Relaxed structures: amorphous SiO2/HfO2 with an oxide layer of 75% Zr and 25% Li

Each slab has the added oxide between SiO2 below and HfO2 above. Learned potentials melted, quenched and relaxed it. DFT then relaxed only its middle, for up to 12 steps.

A slab (Hf24Li2O109Si24Zr6), relaxed in r2SCAN:
165
Lattice="10.5 0 0 0 10.5 0 0 0 29" pbc="T T F"
O 0.84 8.941 5.328
O 9.098 7.178 5.57
O 5.346 7.885 5.647
O 3.725 9.862 5.591
O 8.989 4.465 5.833
O 6.382 10.398 5.782
O 1.665 0.791 5.895
O 8.192 1.866 5.988
O 4.191 5.452 6.024
O 6.791 5.821 6.048
Si 2.143 9.735 6.032
O 2.261 3.598 6.059
Si 9.937 8.491 6.107
Si 5.168 9.394 6.215
O 8.937 9.77 6.197
Si 8.383 5.905 6.317
Si 5.375 6.476 6.446
Si 7.77 0.373 6.496
Si 1.586 2.216 6.657
Si 9.028 3.075 6.684
O 0.037 2.566 6.863
Si 2.922 4.879 6.851
O 1.899 6.135 7.09
O 2.336 8.826 7.393
O 10.449 7.977 7.562
O 5.347 9.317 7.843
O 8.534 5.994 7.942
Si 1.474 7.513 7.87
O 2.355 1.893 8.043
O 5.153 6.781 8.043
O 7.542 0.557 8.091
O 8.458 3.424 8.182
O 3.437 4.273 8.282
Si 5.214 8.133 8.958
Si 2.932 2.97 9.097
Si 8.52 4.809 9.053
Li 8.967 7.739 9.113
O 1.398 7.294 9.446
O 4.36 2.322 9.523
O 6.764 8.636 9.508
Si 7.178 10.291 9.523
O 3.906 8.127 9.827
O 9.874 5.004 9.897
O 7.226 4.871 9.956
O 6.013 0.543 10.284
O 2.133 3.131 10.521
O 8.498 10.322 10.47
O 3.436 0.107 10.633
Si 4.622 1.255 10.687
O 9.869 8.288 10.832
Si 0.889 7.656 10.95
Si 3.497 9.075 11.087
O 6.31 6.792 11.302
Si 10.1 5.117 11.536
Si 7.071 5.365 11.505
O 2.043 8.583 11.601
O 0.698 6.292 11.748
Si 8.909 9.357 11.741
O 4.77 8.883 12.046
O 0.225 3.775 12.105
O 8.621 5.534 12.082
O 4.617 1.83 12.162
Si 1.789 3.234 12.198
O 6.234 4.348 12.341
Si 6.089 7.986 12.4
O 7.512 8.767 12.355
O 2.806 4.319 12.913
O 9.785 9.859 12.962
O 1.729 1.967 13.194
Li 4.089 0.519 13.625
Zr 5.256 3.135 13.633
O 5.634 7.201 13.704
O 6.648 1.825 14.14
O 0.572 5.592 14.425
O 5.496 9.83 14.353
Zr 2.466 5.286 14.735
O 3.977 2.227 14.799
O 7.456 5.659 14.822
O 4.91 4.898 14.903
Si 5.939 6.17 14.93
Si 6.487 0.454 15.004
Zr 9.74 9.698 15.024
O 2.879 10.246 14.966
O 3.046 7.181 15.068
Zr 2.163 1.664 15.273
O 7.935 10.298 15.279
Zr 9.366 5.826 15.435
O 9.88 7.816 15.428
Hf 4.095 8.801 15.534
O 0.405 0.569 15.909
O 1.913 3.748 16.01
O 5.65 7.2 16.149
O 9.638 4.007 16.187
O 5.733 0.797 16.38
O 2.442 1.492 17.472
Hf 0.507 4.167 17.535
O 9.877 6.073 17.524
O 4.435 8.951 17.523
O 9.824 9.25 17.682
O 7.299 5.819 17.784
O 1.875 5.922 17.772
O 1.887 9.155 17.788
O 7.507 2.275 17.91
Hf 0.665 0.375 17.993
Zr 6.314 4.009 18.048
O 0.019 2.292 18.129
Hf 0.608 7.601 18.124
O 6.961 9.272 18.076
Hf 5.881 7.454 18.18
Hf 6.044 0.69 18.279
O 4.799 5.387 18.291
O 4.943 2.61 18.507
Hf 3.177 2.042 19.253
Hf 3.159 5.809 19.323
Hf 8.63 5.858 19.342
Hf 3.285 9.194 19.282
Hf 8.537 9.287 19.345
Hf 8.876 2.292 19.395
O 9.781 4.209 19.389
O 4.458 0.344 19.477
O 9.757 0.439 19.542
O 2.327 3.919 19.639
O 4.429 7.519 19.599
O 9.759 7.557 19.624
O 1.924 0.427 19.796
O 7.212 4.085 19.81
O 7.215 7.443 19.824
O 1.905 7.51 19.8
O 7.322 0.568 19.877
O 3.15 2.238 21.479
O 8.398 2.249 21.471
O 3.151 5.744 21.477
O 8.401 5.735 21.47
O 3.148 9.24 21.478
O 8.396 9.237 21.47
O 0.624 2.243 21.665
O 5.872 2.242 21.665
O 0.627 5.743 21.67
O 5.875 5.741 21.663
O 0.621 9.242 21.664
O 5.87 9.242 21.666
Hf 1.741 0.492 21.961
Hf 6.987 0.492 21.953
Hf 1.744 3.992 21.961
Hf 6.995 3.992 21.956
Hf 1.743 7.493 21.963
Hf 6.99 7.492 21.953
Hf 4.409 2.24 23.061
Hf 9.656 2.241 23.054
Hf 4.412 5.74 23.059
Hf 9.656 5.739 23.056
Hf 4.406 9.24 23.061
Hf 9.654 9.24 23.054
O 3.115 0.49 23.433
O 8.364 0.493 23.419
O 3.12 3.993 23.431
O 8.367 3.994 23.431
O 3.118 7.493 23.434
O 8.366 7.489 23.422
O 0.305 0.491 23.483
O 5.557 0.491 23.485
O 0.309 3.99 23.485
O 5.562 3.991 23.483
O 0.306 7.493 23.486
O 5.56 7.49 23.482

A slab (Hf24Li2O109Si24Zr6), relaxed in r2SCAN:
165
Lattice="10.5 0 0 0 10.5 0 0 0 29" pbc="T T F"
O 9.739 0.756 5.324
O 1.187 9.284 5.453
O 8.251 6.157 5.735
O 9.006 8.667 5.652
O 8.738 3.546 5.75
Si 10.173 9.781 5.91
O 2.245 6.961 6.11
O 3.973 8.956 6.053
O 6.047 0.08 6.169
Si 9.345 2.083 6.234
O 5.645 2.652 6.26
O 3.972 4.904 6.26
O 6.487 8.022 6.322
Si 2.411 8.58 6.325
Si 8.047 7.609 6.449
Si 8.325 4.835 6.672
Si 5.438 9.182 6.728
O 3.032 2.526 6.778
O 0.265 2.458 6.9
Si 4.377 3.445 6.892
Si 6.451 1.424 6.972
Si 2.793 5.747 7.039
O 8.058 1.578 7.095
Si 1.647 2.975 7.533
O 1.712 4.614 7.51
O 6.914 4.845 7.519
O 10.213 9.863 7.531
O 9.506 5.06 7.785
O 2.159 9.079 7.861
O 8.411 7.379 8.057
O 3.34 6.514 8.351
O 5.422 9.258 8.371
O 5.941 1.275 8.505
O 4.755 3.789 8.452
O 0.404 7.352 8.454
Si 0.667 8.96 8.475
Si 9.608 6.411 8.683
Si 6.05 4.673 8.9
O 1.731 2.239 8.962
Si 5.59 10.484 9.421
O 7.32 4.045 9.746
O 5.491 5.989 9.69
Si 3.992 6.531 9.785
O 0.602 9.474 9.977
O 4.23 0.262 10.211
O 9.254 5.879 10.18
O 10.134 3.444 10.397
O 6.793 10.047 10.402
Si 1.145 2.68 10.468
Si 8.747 4.348 10.549
O 9.146 0.451 10.865
O 3.252 6.977 11.034
O 2.342 3.609 11.141
Si 0.135 10.399 11.23
O 0.986 1.291 11.265
O 7.021 1.912 11.443
Si 7.655 0.432 11.462
O 5.135 3.716 11.738
Si 3.867 0.197 11.807
O 8.04 4.248 12.043
O 2.693 9.631 12.02
Si 3.581 3.256 12.215
O 3.507 1.667 12.326
Si 6.648 3.248 12.268
O 0.038 9.492 12.57
O 5.194 10.314 12.611
Zr 2.729 7.892 13.021
O 7.737 10.309 12.963
O 1.408 6.425 13.444
O 4.613 7.692 13.391
O 3.334 3.862 13.674
O 6.7 3.027 13.834
Li 8.983 4.579 13.768
Hf 5.977 9.029 13.85
O 0.338 4.049 14.229
Zr 9.37 9.854 14.184
O 10.158 1.135 14.376
O 7.833 8.305 14.403
Si 0.869 5.535 14.673
O 2.349 8.809 14.84
O 10.139 6.291 15.463
Zr 3.512 3.606 15.632
O 8.645 4.163 15.552
O 5.93 9.987 15.579
Zr 10.304 2.606 15.658
O 5.296 4.629 15.739
Zr 6.787 3.099 15.833
O 2.039 5.254 15.802
O 4.962 2.042 15.948
O 5.686 7.426 15.976
O 8.393 1.814 16.222
O 1.987 2.241 16.237
O 9.062 9.7 16.274
Hf 7.379 8.51 16.392
Si 2.438 8.777 16.411
Hf 9.085 5.514 17.049
O 2.927 7.42 17.141
O 1.111 9.387 17.179
O 3.506 9.84 17.176
Hf 5.292 0.474 17.346
Hf 5.604 6.005 17.268
O 0.155 4.201 17.474
O 7.126 4.485 17.508
O 7.662 6.902 17.53
O 0.002 1.478 17.656
O 3.589 4.672 17.67
Hf 8.557 0.614 17.894
Hf 1.965 0.855 17.858
Hf 1.759 5.835 17.909
O 6.959 9.791 17.891
O 6.653 1.853 18.018
O 10.428 6.815 18.049
O 3.867 1.672 18.269
O 5.103 7.152 18.874
Zr 0.337 8.544 19.078
Hf 3.68 8.474 19.149
Hf 10.494 3.089 19.195
Hf 3.502 3.374 19.22
Hf 7.218 3.4 19.223
O 8.773 2.029 19.409
O 1.758 2.135 19.401
O 1.992 7.273 19.444
Li 6.596 8.543 19.401
O 9.243 9.764 19.369
O 8.892 4.592 19.527
O 1.906 9.915 19.544
O 5.049 9.919 19.518
O 5.364 4.21 19.625
O 1.79 4.606 19.581
O 0.086 3.412 21.258
O 3.611 3.412 21.261
O 7.099 3.41 21.264
O 0.101 8.662 21.256
O 3.621 8.664 21.254
O 7.111 8.661 21.259
O 0.102 0.69 21.45
O 3.606 0.691 21.448
O 7.105 0.691 21.456
O 0.103 5.937 21.456
O 3.609 5.939 21.457
O 7.105 5.94 21.462
Hf 1.853 4.831 21.741
Hf 8.851 4.825 21.747
Hf 1.855 10.081 21.734
Hf 5.357 10.076 21.738
Hf 8.852 10.076 21.74
Hf 5.356 4.826 21.75
Hf 0.098 2.163 22.841
Hf 3.603 2.162 22.842
Hf 7.101 2.163 22.849
Hf 0.107 7.415 22.843
Hf 3.611 7.417 22.842
Hf 7.109 7.417 22.849
O 1.845 3.461 23.208
O 5.35 3.459 23.227
O 8.844 3.46 23.225
O 1.862 8.715 23.206
O 5.362 8.713 23.217
O 8.857 8.712 23.219
O 1.852 1.022 23.259
O 5.348 1.016 23.265
O 8.853 1.017 23.267
O 1.857 6.275 23.265
O 5.356 6.271 23.273
O 8.86 6.269 23.271

A slab (Hf24Li2O109Si24Zr6), relaxed in r2SCAN:
165
Lattice="10.5 0 0 0 10.5 0 0 0 29" pbc="T T F"
O 0.157 7.94 5.443
O 8.508 2.124 5.475
O 2.84 7.321 5.525
O 8 7.351 5.486
O 0.565 1.267 5.63
O 2.162 9.77 5.639
O 5.884 2.443 5.715
O 5.411 6.386 5.69
O 3.276 1.653 5.846
O 7.429 4.682 5.843
O 9.048 9.944 5.841
Si 1.643 8.293 6.022
Si 9.534 1 6.108
Si 7.337 3.072 6.149
Si 9.2 8.319 6.092
Si 6.974 6.236 6.162
Si 1.981 0.748 6.255
Si 3.934 6.487 6.385
O 3.195 5.057 6.61
Si 4.66 1.943 6.665
O 4.979 0.571 7.48
O 1.437 8.235 7.619
O 9.583 1.3 7.712
O 9.196 7.953 7.695
O 7.467 2.858 7.757
O 4.41 3.12 7.754
O 7.012 6.582 7.763
O 4.149 7.168 7.826
O 1.915 0.639 7.9
Si 3.121 4.091 7.898
O 1.792 3.168 8.03
O 7.395 0.229 8.327
Si 8.22 1.629 8.515
Si 5.835 0.018 8.733
Si 8.152 7.243 8.723
Si 1.863 1.843 8.992
O 4.916 9.254 9.041
Si 5.235 7.688 9.076
Si 1.057 8.831 9.08
O 3.419 4.832 9.289
O 6.899 8.002 9.496
O 8.777 6.177 9.764
O 10.228 8.799 9.867
O 5.671 1.036 9.984
O 0.605 1.828 9.964
O 3.162 1.814 9.956
O 8.434 1.929 10.04
O 2.245 9.401 9.969
O 4.567 6.936 10.316
Si 3.68 5.625 10.688
Si 4.389 1.331 10.893
O 2.147 5.938 11.165
O 7.983 4.092 11.341
Si 8.653 5.569 11.3
Si 8.341 2.523 11.537
Si 0.753 2.014 11.584
Li 9.552 9.237 11.623
Si 2.416 9.833 11.558
O 3.935 10.45 11.646
O 10.172 5.341 11.784
O 1.522 3.412 11.896
O 4.444 4.918 11.885
O 1.413 0.567 12.013
O 4.769 2.282 12.105
Si 1.223 5.032 12.136
O 9.783 2.171 12.195
O 7.816 6.535 12.272
O 7.285 1.66 12.359
O 2.567 8.62 12.535
O 5.955 8.345 12.8
Si 5.929 1.893 13.211
O 8.684 8.848 13.206
Si 7.418 7.818 13.252
O 1.367 5.396 13.689
Zr 4.333 9.075 13.709
Hf 4.71 4.755 13.871
O 5.543 0.552 14.017
O 6.06 3.214 14.098
O 4.091 6.748 14.311
O 8.606 3.603 14.518
O 3.301 3.735 14.588
Zr 10.269 4.559 14.947
O 7.377 7.493 14.852
O 2.686 8.811 15.019
O 10.482 7.16 15.089
O 0.546 2.708 15.357
Zr 2.15 6.843 15.366
Zr 9.207 8.652 15.355
O 5.956 5.251 15.488
O 5.248 9.048 15.559
O 0.151 10.03 15.64
O 3.601 0.83 15.902
O 8.007 0.084 15.96
Hf 2.511 2.535 15.994
Hf 7.378 3.913 16.06
Zr 5.407 7.081 16.144
Hf 6.034 0.357 16.194
O 8.957 5.349 16.344
O 1.124 5.244 16.374
Hf 9.892 1.151 16.663
O 6.146 2.325 16.677
Zr 2.237 9.941 16.66
O 3.573 6.738 16.952
O 1.366 7.903 17.121
O 1.363 1.196 17.246
O 8.941 2.844 17.307
O 9.149 8.055 17.42
O 3.16 3.491 17.505
Hf 10.337 6.367 17.524
O 6.163 7.619 17.842
O 6.755 4.354 18.144
O 5.887 0.242 18.249
O 3.381 9.343 18.174
O 9.581 0.254 18.424
Hf 5.892 2.667 18.725
Li 7.338 6.186 18.657
Hf 2.53 7.535 18.8
O 1.766 5.641 18.908
O 9.272 5.484 18.959
Hf 9.153 3.56 19.204
Hf 5.654 8.952 19.218
Hf 9.372 9.03 19.238
Hf 2.338 3.793 19.267
O 0.553 2.932 19.592
O 0.561 7.973 19.604
O 4.138 2.785 19.745
O 7.575 2.414 19.775
O 4.254 7.619 19.822
O 7.559 8.293 19.77
O 2.346 3.912 21.407
O 5.843 3.918 21.404
O 9.345 3.912 21.402
O 2.347 9.16 21.406
O 5.845 9.167 21.402
O 9.342 9.163 21.403
O 2.344 1.383 21.599
O 5.844 1.39 21.597
O 9.345 1.386 21.599
O 2.344 6.633 21.6
O 5.844 6.64 21.603
O 9.345 6.635 21.593
Hf 0.596 2.5 21.888
Hf 4.093 2.503 21.888
Hf 7.595 2.504 21.885
Hf 0.595 7.749 21.885
Hf 4.093 7.752 21.89
Hf 7.595 7.754 21.886
Hf 2.344 5.163 22.992
Hf 5.844 5.167 22.991
Hf 9.344 5.166 22.985
Hf 2.344 10.413 22.99
Hf 5.844 10.417 22.987
Hf 9.343 10.415 22.988
O 0.594 1.061 23.417
O 4.093 1.063 23.414
O 7.593 1.064 23.412
O 0.594 3.87 23.359
O 4.095 3.871 23.363
O 7.595 3.872 23.359
O 0.591 6.312 23.414
O 4.092 6.312 23.418
O 7.597 6.314 23.413
O 0.593 9.119 23.357
O 4.095 9.121 23.363
O 7.594 9.122 23.361

A slab (Hf24Li2O109Si24Zr6), relaxed in r2SCAN:
165
Lattice="10.5 0 0 0 10.5 0 0 0 29" pbc="T T F"
O 2.934 7.616 5.148
O 2.021 5.082 5.301
O 2.283 10.496 5.516
O 10.009 3.853 5.667
O 4.697 5.555 5.706
Si 3.159 6.142 5.832
O 1.854 2.555 5.921
O 7.084 4.106 5.922
Si 2.674 8.983 6.03
Si 1.091 3.98 6.1
O 6.705 0.15 6.28
Si 2.622 1.268 6.5
O 4.266 1.364 6.487
Si 8.585 3.684 6.513
O 9.384 10.019 6.476
Si 6.032 5.204 6.596
O 4.204 9.258 6.607
O 6.965 6.523 6.849
Si 5.177 0.056 6.887
O 8.49 2.088 6.857
O 1.292 8.655 6.861
Si 8.154 0.487 7.008
O 9.471 7.399 7.08
Si 10.236 8.835 7.272
O 2.877 6.383 7.419
O 1.141 4.42 7.666
O 8.774 4.814 7.693
Si 8.352 6.4 7.712
O 2.164 1.002 8.059
O 5.543 4.683 8.07
O 5.476 10.496 8.449
Si 2.068 5.465 8.482
O 8.065 0.122 8.586
O 4.068 2.546 8.843
O 10.206 9.215 8.853
O 7.858 6.932 9.136
Si 4.623 4.013 9.203
O 1.11 6.504 9.299
Si 2.904 1.541 9.382
O 3.239 4.858 9.465
Si 9.111 10.067 9.701
Si 5.167 10.469 10.058
O 3.597 0.343 10.207
O 1.862 2.295 10.317
O 5.559 3.83 10.508
O 9.655 0.822 10.56
Si 8.179 7.383 10.639
O 8.441 8.987 10.708
O 6.039 1.15 10.758
Si 0.62 6.728 10.841
O 5.389 9.104 10.918
O 9.489 6.478 10.986
O 7.982 2.839 11.117
Si 6.37 2.64 11.288
O 4.267 6.703 11.457
Si 9.261 1.972 11.647
O 1.279 5.447 11.575
O 6.92 7.083 11.595
O 0.942 8.032 11.704
Si 5.439 7.742 11.821
Si 1.619 2.486 11.906
O 0.03 2.994 11.889
Li 9.893 4.911 12.287
O 2.729 3.466 12.522
Zr 3.065 5.423 12.455
O 1.721 1.087 12.684
O 5.885 2.815 12.82
O 8.955 1.362 13.084
O 5.33 7.947 13.486
O 7.744 4.462 13.663
O 10.014 6.25 13.736
O 5.18 5.243 13.786
Zr 0.694 7.982 13.763
Si 6.257 3.924 13.945
O 2.313 6.408 13.97
Si 2.131 0.48 14.147
O 2.104 9.389 14.059
O 9.676 9.155 14.29
O 6.919 0.048 14.451
O 3.646 0.849 14.632
Si 5.432 6.701 14.589
Zr 8.872 0.342 14.727
Zr 8.914 5.368 15.058
O 1.005 1.154 15.175
O 6.896 6.652 15.275
Zr 5.247 10.326 15.31
O 6.14 3.304 15.413
O 10.358 4.066 15.551
O 4.269 6.852 15.696
O 2.587 4.215 15.996
Hf 2.416 6.152 16.024
O 1.105 7.733 16.027
Zr 1.208 2.86 16.309
O 9.158 6.922 16.34
O 8.586 1.397 16.5
O 5.694 8.804 16.575
O 5.524 1.028 16.895
Hf 6.995 2.648 17.118
O 8.13 4.323 17.11
Hf 7.409 7.659 17.064
O 8.709 9.259 17.268
Hf 10.454 7.967 17.625
O 2.615 2.293 17.929
O 3.119 6.536 17.93
O 0.635 5.898 17.989
O 0.544 9.999 18.02
O 0.123 2.959 18.117
O 5.921 6.406 18.05
Hf 4.5 8.038 18.164
Hf 9.246 0.545 18.363
Li 4.568 4.754 18.448
O 3.486 9.798 18.379
Hf 4.299 1.289 18.477
Hf 9.512 4.715 18.506
O 5.541 3.06 18.624
O 8.535 6.762 18.714
O 7.815 1.932 18.891
O 6.348 8.598 19.185
O 1.088 7.981 19.462
Hf 2.006 6.143 19.649
Hf 1.627 2.832 19.681
O 3.143 4.403 19.798
Hf 1.564 9.939 19.778
Hf 6.82 6.635 19.87
O 8.608 9.998 19.879
O 5.494 0.873 20.125
O 0.265 1.115 20.078
O 2.881 1.121 20.085
O 8.413 4.127 20.1
O 3.959 7.474 20.077
O 0.506 4.56 20.187
Hf 6.737 2.913 20.558
O 5.867 5.045 20.841
Hf 6.835 9.932 20.882
O 8.315 6.367 21.323
O 7.668 1.442 21.538
O 6.286 7.74 21.559
O 2.759 9.549 21.558
O 2.394 2.905 21.683
O 2.613 6.164 21.698
O 0.27 9.524 21.681
Hf 3.97 0.912 21.82
Hf 9.609 4.592 21.937
O 0.156 6.383 21.935
Hf 9.576 0.77 21.972
O 5.019 2.731 21.972
Hf 3.913 4.525 21.997
Hf 4.202 7.949 22.006
O 10.265 2.688 22.176
O 5.197 9.873 22.244
Hf 9.272 7.892 22.343
O 8.269 9.686 22.34
O 7.7 4.105 22.717
Hf 6.827 5.969 22.796
O 4.831 6.116 23.058
Hf 1.577 9.622 23.27
Hf 1.401 2.737 23.377
Hf 1.516 6.275 23.396
O 2.79 0.954 23.483
O 2.87 8.001 23.636
O 0.285 0.772 23.664
O 2.782 4.38 23.706
O 0.306 4.563 23.717
O 8.102 7.096 23.747
O 0.343 8.033 23.821

A slab (Hf24Li2O109Si24Zr6), relaxed in r2SCAN:
165
Lattice="10.5 0 0 0 10.5 0 0 0 29" pbc="T T F"
O 0.076 7.246 5.285
O 2.615 6.814 5.461
O 7.717 6.801 5.814
O 3.907 4.44 5.866
O 1.752 9.341 5.927
O 5.443 2.107 5.952
O 6.523 4.466 6.003
Si 1.427 7.761 6.037
O 3.986 0.092 6.111
O 5.176 6.732 6.104
Si 9.23 7.217 6.214
Si 3.738 6.014 6.294
O 6.92 10.473 6.297
Si 5.208 3.607 6.429
O 9.103 8.836 6.4
Si 5.449 0.635 6.631
Si 6.545 5.991 6.57
Si 2.524 10.424 6.859
O 1.488 1.186 7.085
Si 8.323 10.082 7.068
O 9.348 0.839 7.27
O 10.342 3.313 7.299
O 9.539 5.99 7.259
O 1.266 7.563 7.653
Si 0.108 1.765 7.779
O 3.376 6.123 7.879
O 5.057 3.62 8.045
Si 10.142 4.735 8.079
O 6.45 5.825 8.221
O 5.37 0.556 8.251
O 2.964 9.984 8.378
O 7.96 9.428 8.494
Si 2.001 6.512 8.65
O 1.083 5.178 8.69
Si 5.653 4.68 9.108
Li 3.305 3.336 9.201
O 9.125 4.441 9.243
Si 4.172 0.146 9.256
O 0.335 1.905 9.325
O 3.345 1.494 9.894
O 9.714 7.957 9.919
O 6.755 3.889 10.011
O 2.414 7.155 10.022
Si 8.681 9.193 9.988
O 4.386 4.88 10.114
O 9.399 0.102 10.47
O 4.605 9.782 10.537
Si 8.296 4.042 10.555
Si 10.097 1.522 10.714
O 8.958 2.628 11.069
O 7.822 8.692 11.294
Si 2.59 1.741 11.401
O 0.977 1.555 11.604
O 2.981 3.311 11.598
O 8.396 5.28 11.556
Si 2.216 7.154 11.638
Si 3.944 4.637 11.711
Zr 9.212 7.082 11.761
O 0.689 6.922 11.966
O 2.863 8.547 12.138
Si 3.982 9.704 12.081
O 3.102 5.906 12.179
O 3.298 0.669 12.359
O 5.232 4.439 12.621
Li 7.091 9.466 12.914
O 5.112 9.513 13.191
O 9.364 3.69 13.75
O 9.307 7.372 13.762
O 6.597 6.415 13.903
O 8.661 1.131 14.085
Si 5.718 5.069 14.076
Si 9.742 2.255 14.445
O 0.61 9.16 14.531
O 0.709 1.71 14.66
O 6.751 3.907 14.665
Si 0.104 7.661 14.779
O 7.496 9.299 14.808
O 1.328 6.601 14.858
Si 8.337 4.15 14.972
O 4.42 5.36 14.958
Zr 4.862 9.699 15.277
Zr 7.608 7.331 15.41
O 2.97 10.002 15.648
O 8.58 5.518 15.663
O 5.824 0.769 15.789
Zr 1.058 0.098 15.853
Zr 7.833 0.485 15.86
O 8.999 2.867 15.932
Zr 2.711 5.629 16.029
O 5.703 8.075 16.127
O 2.261 3.821 16.191
O 9.689 7.736 16.153
O 9.589 10.428 16.702
O 1.17 1.397 17.555
O 1.561 6.456 17.621
O 7.62 7.151 17.673
O 7.535 1.758 17.776
O 4.123 6.948 17.829
O 7.488 9.63 17.823
O 4.205 1.816 17.913
O 4.257 4.324 17.866
Hf 9.332 8.55 17.948
O 0.884 9.235 17.913
O 7.588 4.294 17.986
O 4.184 9.494 18.02
Hf 2.481 2.986 18.06
O 0.556 3.97 18.119
Hf 9.271 3.099 18.158
Hf 5.855 8.224 18.207
Hf 5.861 3.001 18.296
Hf 2.558 8.156 18.416
O 9.625 6.858 19.194
Hf 0.775 0.394 19.347
Hf 7.782 5.774 19.349
Hf 7.653 0.44 19.426
O 9.516 1.595 19.44
Hf 0.77 5.59 19.357
Hf 4.201 5.619 19.438
Hf 4.161 0.468 19.451
O 5.976 6.782 19.621
O 2.4 1.585 19.716
O 5.942 1.596 19.748
O 2.495 4.292 19.783
O 9.402 9.602 19.777
O 5.874 4.269 19.89
O 9.343 4.375 19.863
O 2.469 6.861 19.913
O 2.445 9.584 19.914
O 5.981 9.559 19.876
O 0.697 0.223 21.544
O 4.188 0.223 21.544
O 7.694 0.218 21.541
O 0.701 5.47 21.525
O 4.184 5.471 21.526
O 7.694 5.465 21.523
O 0.696 2.941 21.737
O 4.196 2.942 21.737
O 7.695 2.936 21.727
O 0.699 8.195 21.727
O 4.194 8.195 21.727
O 7.696 8.191 21.72
Hf 2.445 4.058 22.015
Hf 5.946 4.053 22.011
Hf 9.446 4.052 22.011
Hf 2.446 9.314 22.024
Hf 5.946 9.309 22.019
Hf 9.447 9.308 22.02
Hf 0.696 1.471 23.131
Hf 4.196 1.472 23.13
Hf 7.696 1.469 23.127
Hf 0.698 6.718 23.111
Hf 4.194 6.72 23.112
Hf 7.696 6.717 23.106
O 2.445 0.176 23.506
O 5.946 0.173 23.497
O 9.445 0.171 23.499
O 2.446 2.62 23.55
O 5.949 2.618 23.549
O 9.442 2.616 23.548
O 2.444 5.426 23.49
O 5.944 5.424 23.477
O 9.447 5.421 23.479
O 2.446 7.868 23.543
O 5.948 7.864 23.538
O 9.444 7.861 23.536
